Relaxed crystal structures

Ag2ZnSnTe4 (I-42m), relaxed in r2SCAN+rVV10:
{"group": "I-42m", "cell": {"a": 6.241, "c": 13.01}, "sites": [["Zn", "2a", 0, 0, 0], ["Sn", "2b", 0, 0, 0.5], ["Ag", "4d", 0, 0.5, 0.25], ["Te", "8i", 0.2406, 0.2406, 0.1237]]}
